Relaxed structures from a DFT study of these cases:
- HfI4 adsorbed on a full inhibitor layer of ethanol (bound by EtOH + OH* → C2H5O* + H2O; 5.9 per nm²) on amorphous HfO2 with 6.7 OH per nm²
- the reaction [C2H5O]* + HfI4 → I* + [C2H5O]HfI3 at a full inhibitor layer of ethanol (bound by EtOH + OH* → C2H5O* + H2O; 5.9 per nm²) on amorphous HfO2 with 6.7 OH per nm²
- the reaction O-H* + HfI4 → O-HfI3* + HI at a full inhibitor layer of ethanol (bound by EtOH + OH* → C2H5O* + H2O; 5.9 per nm²) on amorphous HfO2 with 6.7 OH per nm²
- HfI4 adsorbed on a full inhibitor layer of ethanol (bound by EtOH + OH* → C2H5O* + H2O; 5.9 per nm²), less one molecule per cell, on amorphous HfO2 with 6.7 OH per nm²
- the reaction [C2H5O]* + HfI4 → I* + [C2H5O]HfI3 at a full inhibitor layer of ethanol (bound by EtOH + OH* → C2H5O* + H2O; 5.9 per nm²), less one molecule per cell, on amorphous HfO2 with 6.7 OH per nm²
- the reaction O-H* + HfI4 → O-HfI3* + HI at a full inhibitor layer of ethanol (bound by EtOH + OH* → C2H5O* + H2O; 5.9 per nm²), less one molecule per cell, on amorphous HfO2 with 6.7 OH per nm²

They can include metastable forms and reference structures, such as a clean host or a free molecule. Learned potentials proposed many of the starting structures, and made any amorphous part.

A slab (C14H42Hf29I4O63), relaxed in r2SCAN+rVV10 with the first 49 atoms held:
152
Lattice="11.0452 0 0 -0.3012 10.8186 0 0 0 32.5" pbc="T T F"
H 3.936 6.808 6
O 4.147 7.473 6.655
H 0.503 1.544 7.021
H 2.618 3.776 7.005
O 1.034 0.885 7.479
O 1.971 3.436 7.627
H 6.892 8.544 7.691
O 1.544 9.102 7.869
O 9.528 8.735 8.066
Hf 3.057 7.979 8.209
H 4.377 10.627 8.22
O 2.018 6.307 8.3
O 4.565 9.685 8.312
O 6.901 8.257 8.61
Hf -0.088 9.996 8.559
O 10.165 4.413 8.75
Hf 2.333 1.742 8.914
O 4.261 1.958 8.916
Hf 1.026 4.792 8.981
H 6.879 6.044 8.958
O 9.872 0.572 9.287
O 6.962 5.309 9.578
O 7.571 2.533 9.751
Hf 8.725 8.243 9.782
O 1.72 0.124 9.932
Hf 5.617 9.168 10.042
O 1.548 3.061 10.13
Hf 8.717 4.309 10.109
O 3.958 7.954 10.117
Hf 5.618 2.347 10.356
O 9.403 6.454 10.389
O 10.53 9.066 10.431
O 5.564 0.263 10.567
Hf 8.797 1.012 10.78
O 7.66 9.826 10.836
O 0.983 5.385 10.872
O 5.046 4.194 10.951
O 6.887 7.56 10.973
O 9.74 2.813 11.216
Hf 6.206 5.764 11.69
O 1.466 8.172 11.661
Hf 0.733 10.249 11.7
Hf -0.152 6.857 11.828
Hf 0.517 3.438 11.92
O 7.726 4.499 11.956
O 4.279 2.079 12.061
O 6.846 1.814 12.203
Hf 3.387 7.977 12.179
O 5.192 9.052 12.168
O 9.964 0.184 12.262
O 4.169 6.121 12.348
O 0.996 1.491 12.352
Hf 5.165 0.3 12.64
O 10.273 5.038 12.57
O 2.785 10.198 12.558
Hf 4.035 3.963 12.815
O 9.4 8.112 12.817
Hf 7.371 8.663 12.768
O 2.066 4.008 13.155
O 6.765 6.863 13.459
O 6.714 10.448 13.499
Hf 7.462 3.151 13.588
O 5.793 4.314 13.623
O 0.439 9.917 13.729
O 0.421 6.861 13.878
Hf 10.769 1.07 13.988
O -0.066 3.156 14.194
O 3.021 8.124 14.244
O 8.844 1.75 14.314
Hf 10.255 5.143 14.547
O 4.477 0.033 14.551
Hf 10.156 8.613 14.749
Hf 2.246 10.095 14.748
O 8.301 4.703 14.832
O 3.844 2.795 14.877
O 7.886 8.713 14.936
O 6.507 1.88 14.993
H 5.643 5.082 14.953
O 1.526 1.238 15.087
Hf 1.867 3.345 15.121
O 3.224 5.224 15.136
Hf 7.867 0.16 15.163
Hf 1.929 6.797 15.334
Hf 7.523 6.608 15.411
O 9.589 10.517 15.385
O 9.556 6.826 15.563
O 0.762 5.041 15.786
O 0.987 8.628 15.849
O 5.776 5.512 15.863
Hf 4.831 1.454 15.955
O 3.324 0.016 16.705
O 6.476 0.088 16.746
Hf 4.164 4.889 16.976
H 7.803 3.032 17.068
O 2.471 3.547 17.202
O 2.892 6.635 17.219
H 6.612 8.929 17.203
H 4.902 9.352 17.204
O 5.117 2.957 17.419
O 7.483 6.935 17.375
C 5.898 9.702 17.488
H 1.818 1.116 17.582
H 9.097 8.185 17.725
H 1.354 10.186 17.706
C 2.374 0.192 17.758
H 7.311 4.548 17.829
H 2.928 8.601 17.782
H 0.667 2.999 18.042
C 7.437 3.478 17.996
H 0.993 4.728 18.029
H 9.853 5.845 18.133
C 1.452 3.751 18.196
C 8.438 7.471 18.25
C 2.856 7.62 18.255
C 6.14 2.835 18.426
H 0.718 7.674 18.407
H 6.3 1.773 18.621
O 4.852 5.425 18.709
I 9.989 0.444 18.789
H 8.193 3.336 18.772
C 9.29 6.393 18.894
H 3.734 7.479 18.887
H 7.928 8.043 19.037
C 5.971 9.937 18.98
C 3.03 0.229 19.12
C 1.581 7.525 19.059
H 3.748 1.051 19.183
H 5.76 3.291 19.344
H 3.248 10.115 19.338
H 6.988 10.191 19.278
H 5.309 10.736 19.304
H 8.665 5.685 19.44
H 1.494 6.551 19.544
H 5.829 7.015 19.538
H 5.685 9.028 19.514
C 1.997 3.657 19.603
H 9.998 6.836 19.597
H 2.392 2.667 19.822
H 2.794 4.387 19.755
H 6.546 5.446 19.845
C 5.585 5.971 19.763
H 1.562 8.297 19.833
H 2.273 0.385 19.892
H 1.197 3.874 20.316
H 3.886 6.402 21.038
C 4.841 5.873 21.083
H 4.639 4.829 21.336
Hf 9.418 0.375 21.39
I 7.467 2.103 21.937
H 5.439 6.312 21.885
I 8.395 8.737 22.13
I 0.575 1.081 22.713

A slab (C14H42Hf28O63), relaxed in r2SCAN+rVV10 with the first 49 atoms held:
147
Lattice="11.0452 0 0 -0.3012 10.8186 0 0 0 30" pbc="T T F"
H 3.936 6.808 6
O 4.147 7.473 6.655
H 0.503 1.544 7.021
H 2.618 3.776 7.005
O 1.034 0.885 7.479
O 1.971 3.436 7.627
H 6.892 8.544 7.691
O 1.544 9.102 7.87
O 9.528 8.735 8.066
Hf 3.057 7.979 8.209
H 4.377 10.627 8.22
O 2.018 6.307 8.3
O 4.565 9.685 8.312
O 6.901 8.257 8.61
Hf -0.088 9.996 8.559
O 10.165 4.413 8.75
Hf 2.333 1.742 8.914
O 4.261 1.958 8.916
Hf 1.026 4.792 8.981
H 6.879 6.044 8.958
O 9.872 0.572 9.287
O 6.962 5.309 9.578
O 7.571 2.533 9.751
Hf 8.725 8.243 9.782
O 1.72 0.124 9.932
Hf 5.617 9.168 10.042
O 1.548 3.061 10.13
Hf 8.717 4.309 10.109
O 3.958 7.954 10.117
Hf 5.618 2.347 10.356
O 9.403 6.454 10.389
O 10.53 9.066 10.431
O 5.564 0.263 10.567
Hf 8.797 1.012 10.78
O 7.66 9.826 10.836
O 0.983 5.385 10.872
O 5.046 4.194 10.951
O 6.887 7.56 10.973
O 9.74 2.813 11.216
Hf 6.206 5.764 11.69
O 1.466 8.172 11.661
Hf 0.733 10.249 11.7
Hf -0.152 6.857 11.828
Hf 0.517 3.438 11.92
O 7.726 4.499 11.956
O 4.279 2.079 12.061
O 6.846 1.814 12.203
Hf 3.387 7.977 12.179
O 5.192 9.052 12.168
O 9.967 0.185 12.264
O 0.998 1.493 12.355
O 4.17 6.12 12.352
Hf 5.172 0.302 12.646
O 10.277 5.038 12.58
O 2.785 10.199 12.563
Hf 4.039 3.958 12.816
O 9.398 8.109 12.816
Hf 7.369 8.661 12.765
O 2.069 4.002 13.149
O 6.755 6.864 13.466
O 6.723 10.448 13.477
Hf 7.46 3.153 13.585
O 5.792 4.317 13.631
O 0.441 9.91 13.729
O 0.406 6.871 13.886
Hf 10.78 1.07 13.99
O -0.06 3.16 14.209
O 3.015 8.111 14.236
O 8.854 1.761 14.31
O 4.49 0.009 14.557
Hf 10.251 5.153 14.559
Hf 10.154 8.61 14.749
O 8.294 4.709 14.846
Hf 2.25 10.092 14.755
O 6.484 1.852 14.927
O 3.846 2.776 14.885
O 7.888 8.722 14.931
H 5.633 5.064 14.987
Hf 7.889 0.16 15.137
O 1.539 1.222 15.085
Hf 1.861 3.344 15.117
O 3.195 5.185 15.151
Hf 1.929 6.804 15.34
Hf 7.506 6.618 15.418
O 9.6 10.52 15.386
O 9.537 6.831 15.581
O 0.758 5.061 15.803
O 5.763 5.499 15.895
O 0.992 8.627 15.858
Hf 4.847 1.442 15.95
O 3.065 10.814 16.712
O 6.605 0.18 16.784
Hf 4.133 4.86 16.981
H 7.85 3.086 17.221
O 2.457 3.486 17.173
O 3.007 6.702 17.152
O 5.149 2.952 17.408
O 7.407 6.965 17.379
H 10.657 3.718 17.457
H 1.839 1.024 17.617
H 0.202 2.05 17.603
H 3.136 8.677 17.669
H 6.55 9.144 17.688
C 2.485 0.17 17.821
H 1.538 10.107 17.895
H 8.689 10.455 17.925
H 7.269 4.582 17.966
C 6.536 10.207 17.957
C 0.194 3.036 18.075
C 7.415 3.512 18.13
H 8.891 8.208 18.096
H 9.248 6.492 18.18
C 3.113 7.705 18.166
C 1.597 3.57 18.316
C 8.436 7.226 18.298
C 6.106 2.836 18.471
H 1.528 4.618 18.63
H 1.008 7.732 18.599
H 5.701 10.363 18.648
C 7.847 10.616 18.607
H 6.263 1.774 18.671
H 4.07 7.571 18.675
H 8.138 0.853 18.88
O 4.471 5.207 18.867
H 3.878 1.28 19.044
H 10.727 2.935 19.035
H 8.125 3.382 18.952
C 3.248 0.388 19.111
H 2.079 3.012 19.125
C 1.954 7.618 19.134
H 3.581 10.349 19.346
H 5.67 3.278 19.368
H 8.034 10.026 19.506
H 1.954 6.655 19.648
C 7.915 7.176 19.721
H 7.064 7.85 19.847
H 2.552 0.533 19.942
H 2.021 8.407 19.887
H 7.578 6.167 19.961
C 4.631 5.461 20.227
H 4.448 6.524 20.444
H 8.696 7.459 20.433
H 5.674 5.264 20.509
H 3.883 3.544 20.886
H 2.664 4.823 20.873
C 3.712 4.605 21.082
H 3.897 4.793 22.142

A slab (C14H42Hf28O63), relaxed in r2SCAN+rVV10 with the first 49 atoms held:
147
Lattice="11.0452 0 0 -0.3012 10.8186 0 0 0 30" pbc="T T F"
H 3.936 6.808 6
O 4.147 7.473 6.655
H 0.503 1.544 7.021
H 2.618 3.776 7.005
O 1.034 0.885 7.479
O 1.971 3.436 7.627
H 6.892 8.544 7.691
O 1.544 9.102 7.87
O 9.528 8.735 8.066
Hf 3.057 7.979 8.209
H 4.377 10.627 8.22
O 2.018 6.307 8.3
O 4.565 9.685 8.312
O 6.901 8.257 8.61
Hf -0.088 9.996 8.559
O 10.165 4.413 8.75
Hf 2.333 1.742 8.914
O 4.261 1.958 8.916
Hf 1.026 4.792 8.981
H 6.879 6.044 8.958
O 9.872 0.572 9.287
O 6.962 5.309 9.578
O 7.571 2.533 9.751
Hf 8.725 8.243 9.782
O 1.72 0.124 9.932
Hf 5.617 9.168 10.042
O 1.548 3.061 10.13
Hf 8.717 4.309 10.109
O 3.958 7.954 10.117
Hf 5.618 2.347 10.356
O 9.403 6.454 10.389
O 10.53 9.066 10.431
O 5.564 0.263 10.567
Hf 8.797 1.012 10.78
O 7.66 9.826 10.836
O 0.983 5.385 10.872
O 5.046 4.194 10.951
O 6.887 7.56 10.973
O 9.74 2.813 11.216
Hf 6.206 5.764 11.69
O 1.466 8.172 11.661
Hf 0.733 10.249 11.7
Hf -0.152 6.857 11.828
Hf 0.517 3.438 11.92
O 7.726 4.499 11.956
O 4.279 2.079 12.061
O 6.846 1.814 12.203
Hf 3.387 7.977 12.179
O 5.192 9.052 12.168
O 9.958 0.185 12.265
O 0.994 1.491 12.358
O 4.172 6.125 12.354
Hf 5.173 0.31 12.642
O 10.263 5.037 12.567
O 2.776 10.194 12.562
Hf 4.056 3.968 12.839
O 9.395 8.118 12.809
Hf 7.367 8.661 12.76
O 2.069 4.021 13.168
O 6.766 6.851 13.462
O 6.724 10.446 13.473
Hf 7.423 3.168 13.59
O 5.794 4.315 13.647
O 0.433 9.913 13.727
O 0.417 6.854 13.87
Hf 10.754 1.069 13.988
O -0.074 3.15 14.181
O 3.015 8.115 14.244
O 8.835 1.764 14.337
O 4.47 0.008 14.548
Hf 10.241 5.136 14.539
Hf 10.151 8.614 14.739
Hf 2.239 10.079 14.747
O 6.465 1.835 14.935
O 3.816 2.757 14.865
O 8.273 4.714 14.866
O 7.862 8.701 14.937
Hf 7.866 0.157 15.141
O 1.503 1.224 15.102
Hf 1.854 3.315 15.11
O 3.259 5.218 15.19
Hf 1.922 6.785 15.321
Hf 7.509 6.606 15.385
O 9.577 10.507 15.379
O 9.537 6.828 15.517
O 0.761 5.032 15.759
O 0.976 8.609 15.842
Hf 4.818 1.434 15.938
O 5.726 5.993 16.412
O 3.03 10.812 16.712
O 6.523 0.125 16.75
Hf 4.072 4.885 17.032
H 7.842 2.819 17.114
O 2.406 3.506 17.214
O 2.779 6.613 17.243
O 5.146 3.016 17.345
H 6.17 6.216 17.269
H 6.2 8.977 17.425
O 7.719 6.844 17.451
H 1.897 1.118 17.679
H 2.712 8.595 17.72
C 2.433 0.175 17.809
C 6.287 9.995 17.821
H 1.383 10.194 17.782
H 0.581 2.854 17.921
H 7.469 4.377 17.857
H 9.611 6.17 17.928
H 8.445 9.981 17.905
C 7.479 3.298 18.026
H 0.839 4.596 18.005
C 1.326 3.629 18.154
C 2.744 7.636 18.236
H 9.348 7.89 18.162
C 8.862 6.906 18.26
C 6.102 2.793 18.397
H 0.624 7.555 18.539
H 5.436 10.167 18.485
H 6.143 1.718 18.604
C 7.593 10.157 18.57
H 8.184 3.087 18.835
H 3.675 7.599 18.802
O 4.535 5.272 18.906
H 7.984 0.347 18.979
C 3.173 0.167 19.131
C 1.538 7.479 19.132
H 3.897 0.986 19.18
H 5.731 3.291 19.291
H 3.405 10.046 19.282
H 7.663 9.44 19.388
C 1.793 3.485 19.585
H 1.547 6.508 19.634
C 8.523 6.645 19.716
H 2.279 2.526 19.754
H 2.503 4.273 19.836
H 8.099 5.646 19.83
H 1.52 8.262 19.895
H 2.471 0.292 19.959
H 5.355 6.768 20.038
C 4.698 5.892 20.148
H 7.788 7.363 20.086
H 0.934 3.563 20.256
H 9.419 6.714 20.34
H 3.73 6.263 20.513
H 6.288 4.637 20.92
C 5.283 4.958 21.194
H 4.655 4.072 21.313
H 5.342 5.469 22.158

A slab (C14H42Hf29I4O63), relaxed in r2SCAN+rVV10 with the first 49 atoms held:
152
Lattice="11.0452 0 0 -0.3012 10.8186 0 0 0 32.5" pbc="T T F"
H 3.936 6.808 6
O 4.147 7.473 6.655
H 0.503 1.544 7.021
H 2.618 3.776 7.005
O 1.034 0.885 7.479
O 1.971 3.436 7.627
H 6.892 8.544 7.691
O 1.544 9.102 7.869
O 9.528 8.735 8.066
Hf 3.057 7.979 8.209
H 4.377 10.627 8.22
O 2.018 6.307 8.3
O 4.565 9.685 8.312
O 6.901 8.257 8.61
Hf -0.088 9.996 8.559
O 10.165 4.413 8.75
Hf 2.333 1.742 8.914
O 4.261 1.958 8.916
Hf 1.026 4.792 8.981
H 6.879 6.044 8.958
O 9.872 0.572 9.287
O 6.962 5.309 9.578
O 7.571 2.533 9.751
Hf 8.725 8.243 9.782
O 1.72 0.124 9.932
Hf 5.617 9.168 10.042
O 1.548 3.061 10.13
Hf 8.717 4.309 10.109
O 3.958 7.954 10.117
Hf 5.618 2.347 10.356
O 9.403 6.454 10.389
O 10.53 9.066 10.431
O 5.564 0.263 10.567
Hf 8.797 1.012 10.78
O 7.66 9.826 10.836
O 0.983 5.385 10.872
O 5.046 4.194 10.951
O 6.887 7.56 10.973
O 9.74 2.813 11.216
Hf 6.206 5.764 11.69
O 1.466 8.172 11.661
Hf 0.733 10.249 11.7
Hf -0.152 6.857 11.828
Hf 0.517 3.438 11.92
O 7.726 4.499 11.956
O 4.279 2.079 12.061
O 6.846 1.814 12.203
Hf 3.387 7.977 12.179
O 5.192 9.052 12.168
O 9.963 0.178 12.255
O 1.002 1.491 12.347
O 4.176 6.129 12.341
O 10.269 5.04 12.583
O 2.783 10.206 12.569
Hf 5.189 0.315 12.652
Hf 4.051 3.965 12.814
O 9.396 8.119 12.783
Hf 7.369 8.678 12.772
O 2.081 4.037 13.203
O 6.76 6.87 13.511
O 6.707 10.443 13.505
Hf 7.402 3.18 13.579
O 5.773 4.34 13.624
O 0.434 9.905 13.728
O 0.384 6.862 13.906
Hf 10.748 1.066 13.97
O -0.076 3.138 14.146
O 2.943 8.114 14.202
O 8.825 1.768 14.298
O 4.475 0.045 14.56
Hf 10.209 5.115 14.558
Hf 10.137 8.595 14.718
Hf 2.253 10.076 14.734
O 8.182 4.777 14.751
O 6.423 1.862 14.885
O 3.819 2.791 14.894
O 7.94 8.73 14.912
O 1.492 1.222 15.084
Hf 1.848 3.255 15.111
Hf 7.912 0.188 15.157
O 3.434 5.373 15.26
Hf 7.422 6.617 15.417
Hf 1.908 6.8 15.37
O 9.608 10.531 15.374
O 9.446 6.798 15.487
O 0.828 5.019 15.689
O 0.966 8.584 15.865
Hf 4.845 1.46 15.965
I 5.098 8.332 16.63
O 3.304 0.022 16.671
O 6.888 0.548 16.914
O 6.163 5.534 16.905
H 7.766 3.385 17.036
Hf 4.102 4.932 17.029
O 2.448 3.483 17.202
H 9.237 8.859 17.32
O 5.054 3.039 17.407
I 9.333 3.665 17.381
O 2.549 6.4 17.403
H 1.187 10.286 17.448
H 10.083 7.335 17.604
C 2.331 0.112 17.72
H 1.957 1.13 17.736
O 8.04 7.238 17.683
H 0.763 4.471 17.85
C 9.251 7.954 17.944
H 9.437 0.277 18.037
H 1.917 8.231 18.022
H 7.114 9.654 17.953
C 6.998 10.726 18.132
H 4.773 1.183 18.295
C 1.566 3.863 18.274
C 2.296 7.314 18.477
H 0.406 2.036 18.578
C 4.823 2.257 18.579
C 8.586 0.464 18.7
Hf 6.442 6.537 18.657
H 8.536 1.532 18.882
H 2.119 4.541 18.918
H 6.187 10.812 18.855
H 3.832 2.487 18.979
H 0.361 6.505 19.016
H 3.244 7.559 18.962
H 3.317 9.738 18.992
C 1.019 2.744 19.134
O 4.659 5.417 19.107
C 2.557 10.511 19.088
H 6.875 2.265 19.159
C 9.439 8.345 19.391
C 1.286 6.826 19.495
H 10.265 9.058 19.452
C 5.901 2.413 19.611
H 3.301 0.511 19.656
H 1.805 2.191 19.651
H 1.743 10.109 19.697
H 8.484 10.806 19.659
H 8.546 8.813 19.798
H 0.378 3.201 19.894
H 5.89 3.408 20.037
H 9.673 7.486 20.011
H 1.647 6.007 20.112
H 1.051 7.652 20.168
H 5.775 1.681 20.414
C 4.237 5.486 20.508
I 7.964 5.234 20.641
H 3.623 6.377 20.622
I 5.729 8.552 20.577
H 2.555 4.079 20.668
H 4.128 3.379 21.075
C 3.529 4.286 21.1
H 5.14 5.654 21.096
H 3.363 4.531 22.152

A slab (C14H41Hf29I3O63), relaxed in r2SCAN+rVV10 with the first 49 atoms held:
150
Lattice="11.0452 0 0 -0.3012 10.8186 0 0 0 32.5" pbc="T T F"
H 3.936 6.808 6
O 4.147 7.473 6.655
H 0.503 1.544 7.021
H 2.618 3.776 7.005
O 1.034 0.885 7.479
O 1.971 3.436 7.627
H 6.892 8.544 7.691
O 1.544 9.102 7.869
O 9.528 8.735 8.066
Hf 3.057 7.979 8.209
H 4.377 10.627 8.22
O 2.018 6.307 8.3
O 4.565 9.685 8.312
O 6.901 8.257 8.61
Hf -0.088 9.996 8.559
O 10.165 4.413 8.75
Hf 2.333 1.742 8.914
O 4.261 1.958 8.916
Hf 1.026 4.792 8.981
H 6.879 6.044 8.958
O 9.872 0.572 9.287
O 6.962 5.309 9.578
O 7.571 2.533 9.751
Hf 8.725 8.243 9.782
O 1.72 0.124 9.932
Hf 5.617 9.168 10.042
O 1.548 3.061 10.13
Hf 8.717 4.309 10.109
O 3.958 7.954 10.117
Hf 5.618 2.347 10.356
O 9.403 6.454 10.389
O 10.53 9.066 10.431
O 5.564 0.263 10.567
Hf 8.797 1.012 10.78
O 7.66 9.826 10.836
O 0.983 5.385 10.872
O 5.046 4.194 10.951
O 6.887 7.56 10.973
O 9.74 2.813 11.216
Hf 6.206 5.764 11.69
O 1.466 8.172 11.661
Hf 0.733 10.249 11.7
Hf -0.152 6.857 11.828
Hf 0.517 3.438 11.92
O 7.726 4.499 11.956
O 4.279 2.079 12.061
O 6.846 1.814 12.203
Hf 3.387 7.977 12.179
O 5.192 9.052 12.168
O 9.949 0.179 12.263
O 0.993 1.491 12.347
O 4.184 6.131 12.352
O 10.257 5.041 12.56
O 2.774 10.203 12.567
Hf 5.181 0.321 12.66
Hf 4.056 3.963 12.828
O 9.393 8.119 12.779
Hf 7.37 8.671 12.766
O 2.076 4.05 13.192
O 6.793 6.842 13.503
O 6.708 10.441 13.485
Hf 7.401 3.173 13.595
O 5.785 4.353 13.635
O 0.421 9.898 13.727
O 0.383 6.867 13.9
Hf 10.731 1.06 13.969
O 10.953 3.137 14.14
O 2.916 8.104 14.202
O 8.813 1.765 14.34
Hf 10.214 5.125 14.523
O 4.447 0.023 14.567
Hf 10.119 8.598 14.716
Hf 2.233 10.068 14.746
O 6.378 1.834 14.825
O 3.806 2.8 14.86
O 8.241 4.689 14.872
O 7.919 8.728 14.9
Hf 7.874 0.172 15.144
O 1.487 1.211 15.068
Hf 1.833 3.252 15.092
O 3.396 5.365 15.263
Hf 7.419 6.579 15.409
Hf 1.884 6.798 15.386
O 9.588 10.525 15.369
O 9.434 6.79 15.461
O 0.786 5.023 15.687
O 0.951 8.589 15.88
Hf 4.822 1.455 15.955
O 3.285 0.043 16.701
I 5.046 8.269 16.653
O 6.699 0.455 16.831
H 10.548 3.269 16.838
O 6.16 5.487 16.85
Hf 4.062 4.918 17.034
O 2.387 3.476 17.159
H 9.296 8.866 17.162
H 0.245 1.736 17.339
O 4.977 3.015 17.427
O 2.488 6.327 17.445
C 0.041 2.763 17.642
O 8.01 7.333 17.6
H 10.056 7.328 17.603
H 1.197 10.341 17.558
C 2.387 0.107 17.816
H 9.343 0.434 17.75
H 2.066 1.14 17.945
C 9.244 8.012 17.853
H 1.906 8.187 18.046
H 7.137 9.741 18.004
C 1.287 3.505 18.087
C 6.943 10.815 18.073
H 8.359 1.834 18.198
H 4.736 1.164 18.319
H 1.032 4.544 18.296
C 8.513 0.769 18.381
H 10.403 2.74 18.492
C 2.26 7.262 18.507
C 4.74 2.234 18.601
Hf 6.514 6.437 18.582
H 6.497 0.11 18.858
H 3.477 9.683 18.931
H 3.73 2.433 18.967
H 1.632 3.033 19.012
H 0.287 6.552 19.043
H 3.214 7.486 18.99
O 4.7 5.41 19.079
C 2.684 10.403 19.124
H 6.772 2.257 19.292
C 9.415 8.537 19.259
H 10.36 9.086 19.292
H 8.815 0.642 19.422
C 1.24 6.786 19.516
H 8.614 9.211 19.547
H 3.401 0.375 19.748
C 5.773 2.41 19.682
H 1.916 9.905 19.72
I 8.384 4.893 19.974
H 9.457 7.731 19.989
H 5.747 3.407 20.105
H 1.57 5.903 20.057
H 2.498 4.191 20.213
H 1.067 7.575 20.251
H 5.595 1.684 20.481
C 4.254 5.431 20.465
H 3.761 6.387 20.638
I 5.983 8.36 20.628
C 3.343 4.302 20.886
H 3.852 3.347 20.976
H 5.15 5.426 21.092
H 2.942 4.557 21.87

A slab (C14H42Hf29I4O63), relaxed in r2SCAN+rVV10 with the first 49 atoms held:
152
Lattice="11.0452 0 0 -0.3012 10.8186 0 0 0 32.5" pbc="T T F"
H 3.936 6.808 6
O 4.147 7.473 6.655
H 0.503 1.544 7.021
H 2.618 3.776 7.005
O 1.034 0.885 7.479
O 1.971 3.436 7.627
H 6.892 8.544 7.691
O 1.544 9.102 7.869
O 9.528 8.735 8.066
Hf 3.057 7.979 8.209
H 4.377 10.627 8.22
O 2.018 6.307 8.3
O 4.565 9.685 8.312
O 6.901 8.257 8.61
Hf -0.088 9.996 8.559
O 10.165 4.413 8.75
Hf 2.333 1.742 8.914
O 4.261 1.958 8.916
Hf 1.026 4.792 8.981
H 6.879 6.044 8.958
O 9.872 0.572 9.287
O 6.962 5.309 9.578
O 7.571 2.533 9.751
Hf 8.725 8.243 9.782
O 1.72 0.124 9.932
Hf 5.617 9.168 10.042
O 1.548 3.061 10.13
Hf 8.717 4.309 10.109
O 3.958 7.954 10.117
Hf 5.618 2.347 10.356
O 9.403 6.454 10.389
O 10.53 9.066 10.431
O 5.564 0.263 10.567
Hf 8.797 1.012 10.78
O 7.66 9.826 10.836
O 0.983 5.385 10.872
O 5.046 4.194 10.951
O 6.887 7.56 10.973
O 9.74 2.813 11.216
Hf 6.206 5.764 11.69
O 1.466 8.172 11.661
Hf 0.733 10.249 11.7
Hf -0.152 6.857 11.828
Hf 0.517 3.438 11.92
O 7.726 4.499 11.956
O 4.279 2.079 12.061
O 6.846 1.814 12.203
Hf 3.387 7.977 12.179
O 5.192 9.052 12.168
O 9.966 0.178 12.254
O 1.002 1.492 12.348
O 4.175 6.129 12.339
O 10.271 5.04 12.587
O 2.782 10.208 12.57
Hf 5.188 0.317 12.653
Hf 4.056 3.964 12.818
O 9.393 8.118 12.789
Hf 7.367 8.678 12.772
O 2.082 4.03 13.198
O 6.758 6.873 13.51
O 6.711 10.445 13.505
Hf 7.404 3.182 13.581
O 5.777 4.347 13.626
O 0.434 9.905 13.729
O 0.384 6.859 13.907
Hf 10.749 1.069 13.97
O -0.073 3.137 14.154
O 2.937 8.111 14.198
O 8.824 1.771 14.29
O 4.477 0.03 14.565
Hf 10.215 5.113 14.562
O 8.187 4.792 14.736
Hf 10.135 8.598 14.721
Hf 2.252 10.072 14.732
O 6.422 1.857 14.881
O 3.835 2.784 14.86
O 7.927 8.73 14.92
O 1.495 1.225 15.084
Hf 1.869 3.258 15.102
Hf 7.9 0.2 15.155
O 3.434 5.365 15.235
Hf 7.433 6.627 15.414
Hf 1.907 6.789 15.368
O 9.6 10.533 15.37
O 9.457 6.802 15.499
O 0.842 5.01 15.677
O 0.964 8.576 15.862
Hf 4.841 1.452 15.965
I 5.026 8.241 16.64
O 3.281 0.029 16.676
O 6.794 0.474 16.89
O 6.229 5.497 16.919
Hf 4.129 4.938 17.003
O 2.525 3.463 17.217
H 7.614 4.054 17.185
H 9.079 9.003 17.327
H 0.589 2.856 17.415
O 5.062 3.046 17.386
I 9.204 3.694 17.408
O 2.507 6.314 17.417
H 1.197 10.181 17.437
H 10.03 7.538 17.55
C 2.294 0.059 17.715
H 1.843 1.05 17.732
O 8.003 7.294 17.662
C 9.165 8.086 17.923
H 9.343 0.184 18.017
C 1.307 3.489 17.97
H 0.918 4.506 17.961
H 1.875 8.173 17.978
H 6.987 9.609 17.985
C 6.894 10.687 18.13
H 4.741 1.221 18.319
C 2.179 7.242 18.459
C 4.839 2.296 18.582
C 8.494 0.432 18.663
Hf 6.457 6.533 18.69
H 0.156 6.556 18.749
H 8.467 1.509 18.754
H 6.09 10.815 18.854
H 3.869 2.567 19.008
H 3.077 7.465 19.036
H 3.282 9.694 18.984
H 6.906 2.247 19.085
O 4.71 5.437 19.063
C 2.539 10.484 19.08
C 1.046 6.769 19.341
H 1.575 1.89 19.443
C 1.345 2.95 19.39
C 9.35 8.43 19.381
H 10.154 9.164 19.469
H 3.306 0.488 19.622
C 5.958 2.445 19.568
H 8.685 0.028 19.656
H 1.729 10.106 19.71
H 0.349 3.1 19.816
H 2.865 5.064 19.826
H 8.445 8.854 19.811
H 1.27 5.874 19.916
H 2.049 3.478 20.028
H 5.995 3.453 19.958
H 9.611 7.554 19.964
H 0.804 7.559 20.053
C 3.819 5.406 20.206
H 5.835 1.752 20.405
H 3.697 6.429 20.561
I 5.621 8.456 20.625
I 8.015 5.285 20.663
H 4.22 3.481 21.158
C 4.247 4.548 21.372
H 5.239 4.816 21.733
H 3.535 4.742 22.179
